Relaxed structures: Fm-3m MgS(100) on I41/a AgTcO4(001)

2 cells of MgS(100) on 1 of AgTcO4(001), with [010] along [100]; the film is strained by +0.9% and +0.9% in the plane and −0.3% along its normal. The learned potential PET-MAD placed the film on the substrate, for up to three pairs of terminations. DFT then relaxed up to 6 Å on each side of the interface, with the rest of the substrate held and the rest of the film rigid, and the same atoms of each slab alone.

The interface (8 Ag, 14 Mg, 32 O, 14 S and 8 Tc atoms), relaxed in r2SCAN+rVV10:
76
Lattice="5.2266 0 0 0 5.2266 0 0 0 53.76" pbc="T T F"
O 3.758 0.839 7.055
O 1.46 4.388 7.054
Tc 2.61 5.226 8.003
Ag 5.222 2.612 8.136
O 1.785 1.201 8.949
O 3.436 4.027 8.953
O 4.447 1.225 10.042
O 0.774 4.006 10.036
Ag 2.609 2.612 10.919
Tc 5.226 0.001 10.982
O 1.219 0.755 11.94
O 4.009 4.471 11.942
O 4 1.883 12.928
O 1.227 3.343 12.928
Ag 2.613 0 13.894
Tc 0 2.613 13.894
O 0.73 1.387 14.86
O 4.497 3.84 14.86
O 3.343 1.387 15.789
O 1.883 3.84 15.789
Ag 0 0 16.755
Tc 2.613 2.613 16.755
O 1.387 1.883 17.721
O 3.84 3.343 17.721
O 3.84 0.73 18.651
O 1.387 4.497 18.651
Tc 2.613 0 19.617
Ag 0 2.613 19.617
O 1.883 1.227 20.583
O 3.343 4 20.583
O 4.497 1.227 21.512
O 0.73 4 21.512
Tc 0 0 22.478
Ag 2.613 2.613 22.478
O 1.227 0.73 23.444
O 4 4.497 23.444
O 4.015 1.912 24.331
O 1.229 3.335 24.554
Ag 2.509 5.173 25.349
Tc 5.14 2.621 25.425
O 4.374 3.882 26.336
O 0.584 1.375 26.412
O 3.241 1.458 26.942
O 1.637 3.651 27.703
Tc 2.59 2.342 28.265
Ag 4.969 5.144 28.481
O 1.702 1.129 29.141
O 3.973 2.987 29.103
S 4.293 0.583 31.03
Mg 1.666 0.689 31.181
Mg 4.264 3.223 31.169
S 1.623 3.343 31.158
Mg 4.29 0.622 33.696
S 1.675 0.67 33.729
S 4.271 3.24 33.724
Mg 1.658 3.284 33.701
Mg 1.665 0.649 36.302
S 4.279 0.649 36.302
S 1.665 3.262 36.302
Mg 4.279 3.262 36.302
S 1.665 0.649 38.884
Mg 4.279 0.649 38.884
Mg 1.665 3.262 38.884
S 4.279 3.262 38.884
Mg 1.665 0.649 41.466
S 4.279 0.649 41.466
S 1.665 3.262 41.466
Mg 4.279 3.262 41.466
S 1.665 0.646 44.017
S 4.278 3.26 44.017
Mg 4.28 0.649 44.094
Mg 1.667 3.262 44.094
Mg 1.664 0.649 46.514
Mg 4.278 3.262 46.514
S 4.278 0.646 46.694
S 1.665 3.26 46.694

The strained slab of Fm-3m MgS(100) alone (14 Mg and 14 S atoms), relaxed in r2SCAN+rVV10:
28
Lattice="5.2266 0 0 0 5.2266 0 0 0 28.8" pbc="T T F"
S 4.262 0.673 6.576
S 1.648 3.286 6.576
Mg 1.648 0.673 6.76
Mg 4.261 3.287 6.76
Mg 4.262 0.674 9.19
Mg 1.648 3.288 9.19
S 1.648 0.674 9.254
S 4.262 3.287 9.254
Mg 1.649 0.677 11.818
S 4.262 0.677 11.818
S 1.649 3.291 11.818
Mg 4.262 3.291 11.818
S 1.649 0.677 14.4
Mg 4.262 0.677 14.4
Mg 1.649 3.291 14.4
S 4.262 3.291 14.4
Mg 1.649 0.677 16.983
S 4.262 0.677 16.983
S 1.649 3.291 16.983
Mg 4.262 3.291 16.983
S 1.649 0.674 19.534
S 4.262 3.288 19.534
Mg 4.264 0.677 19.61
Mg 1.65 3.29 19.61
Mg 1.648 0.677 22.031
Mg 4.261 3.291 22.031
S 4.262 0.675 22.211
S 1.649 3.288 22.211
